Relaxed crystal structures

IrPtP (F-43m), relaxed in PBEsol:
{"group": "F-43m", "cell": {"a": 5.598}, "sites": [["P", "4a", 0, 0, 0], ["Ir", "4c", 0.25, 0.25, 0.25], ["Pt", "4d", 0.75, 0.75, 0.75]]}

CaPtP (I41md), relaxed in PBEsol:
{"group": "I4_1md", "cell": {"a": 4.032, "c": 14.126}, "sites": [["Ca", "4a", 0, 0, 0], ["Pt", "4a", 0, 0, 0.5846], ["P", "4a", 0, 0, 0.4192]]}
